Relaxed structures: P4/nmm CaHI(001) on Fd-3m Ge(100)

1 cell of CaHI(001) on 1 of Ge(100), with [010] along [011]; the film is strained by −0.3% and −0.3% in the plane and +0.4% along its normal. The learned potential PET-MAD placed the film on the substrate, for up to three pairs of terminations. DFT then relaxed up to 6 Å on each side of the interface, with the rest of the substrate held and the rest of the film rigid, and the same atoms of each slab alone.

The interface (6 Ca, 16 Ge, 8 H and 6 I atoms), relaxed in r2SCAN+rVV10:
36
Lattice="4.0008 0 0 0 4.0008 0 0 0 61.44" pbc="T T F"
H 1.194 2.016 6.738
H 2.812 2.007 6.744
Ge 0.005 2.009 7.683
Ge 0.003 0.008 9.06
Ge 2.004 0.005 10.469
Ge 2.001 2.005 11.89
Ge 0 2 13.307
Ge 0 0 14.722
Ge 2 0 16.136
Ge 2 2 17.55
Ge 0 2 18.965
Ge 0 0 20.38
Ge 2 0 21.794
Ge 2 2 23.209
Ge 0.002 1.999 24.641
Ge 3.967 4 26.078
Ge 1.967 3.997 27.516
Ge 2.448 1.997 28.859
I 0.622 3.995 31.531
Ca 2.61 1.994 33.085
H 0.609 1.994 34.309
H 2.613 3.994 34.307
Ca 0.609 3.994 35.52
I 2.609 1.994 37.099
I 0.608 3.994 40.295
Ca 2.609 1.994 41.873
H 0.608 1.994 43.092
H 2.609 3.994 43.092
Ca 0.608 3.994 44.311
I 2.609 1.994 45.889
I 0.608 3.994 49.085
Ca 2.609 1.994 50.663
H 0.606 1.994 51.88
H 2.606 3.997 51.879
Ca 0.605 3.995 53.096
I 2.607 1.996 54.693

The strained slab of P4/nmm CaHI(001) alone (6 Ca, 6 H and 6 I atoms), relaxed in r2SCAN+rVV10:
18
Lattice="4.0008 0 0 0 4.0008 0 0 0 38.4" pbc="T T F"
I 0.575 3.992 7.609
Ca 2.574 1.992 9.205
H 0.572 1.993 10.422
H 2.574 3.991 10.421
Ca 0.573 3.991 11.638
I 2.578 1.991 13.197
I 0.577 3.991 16.393
Ca 2.578 1.991 17.971
H 0.577 1.991 19.19
H 2.578 3.991 19.19
Ca 0.577 3.991 20.409
I 2.578 1.991 21.987
I 0.577 3.991 25.183
Ca 2.578 1.991 26.761
H 0.575 1.991 27.978
H 2.575 3.993 27.976
Ca 0.574 3.992 29.194
I 2.576 1.992 30.791
